Crystal record: Zr4GaN3 (Pm-3m)

Zr4GaN3 was built from Hf4BN3 (Pm-3m; itself a constructed crystal) by replacing Hf by Zr, then replacing B by Ga.

Our DFT code relaxed the cell in r2SCAN, with our DFT code's soft PAW datasets, plane waves to 500 eV, Gaussian smearing of 0.1 eV. A copy was also relaxed with the hybrid HSE06 (our DFT code) and PBEsol (our DFT code).

Computing times, on virtual CPUs of a shared AMD EPYC server
Method | k-points | One run
r2SCAN (our DFT code) | 7×7×7 | 22 s on 1 CPU
r2SCAN (VASP) | 7×7×7 | not given
PBEsol (our DFT code) | 7×7×7 | 16 s on 1 CPU
SCAN (GPAW) | 7×7×7 | not given
TM (VASP) | 7×7×7 | not given
HSE06 (our DFT code) | 6×6×6 | 49 s on 2 CPUs
One run is the wall time to compute the 8-atom cell from scratch, at fixed geometry with those k-points, plus any analysis of its bands, orbitals and charges, which differs between methods.

A machine-learned potential finds that this structure, once disturbed, distorts and gains at least 188 meV per atom. HSE06 tends to make a metal's bands too wide and its moments too large, so a GGA is often nearer to measurement. The density of states is a broadened average over interpolated bands, and can be 20% or more from the value at the Fermi level itself.

Property | Method and value
Formation energy (eV/atom) | r2SCAN gives −1.158, HSE06 gives −1.050, PBEsol gives −1.128
Volume per atom (Å³) | r2SCAN gives 14.12, HSE06 gives 13.95, PBEsol gives 13.78
Bulk modulus (GPa) | HSE06 gives 199, PBEsol gives 199
Density of states at E_F (states/eV per atom) | r2SCAN gives 0.36, HSE06 gives 0.28, PBEsol gives 0.36
Shear modulus (GPa) | HSE06 gives 122, PBEsol gives 113
Debye temperature from elasticity (K) | HSE06 gives 569, PBEsol gives 547

It has no band gap in r2SCAN, and the states at the Fermi level are mainly Zr d. It has none in HSE06 either.

At 0 K, r2SCAN finds no imaginary vibration at the zone centre.

The crystal is cubic (Pm-3m). Its primitive cell in fractional coordinates:
a, b, c = 4.834, 4.834, 4.834 Å; α, β, γ = 90°, 90°, 90°
Ga 0.5 0.5 0.5
N 0.5 0 0
N 0 0.5 0
N 0 0 0.5
Zr 0 0 0
Zr 0 0.5 0.5
Zr 0.5 0 0.5
Zr 0.5 0.5 0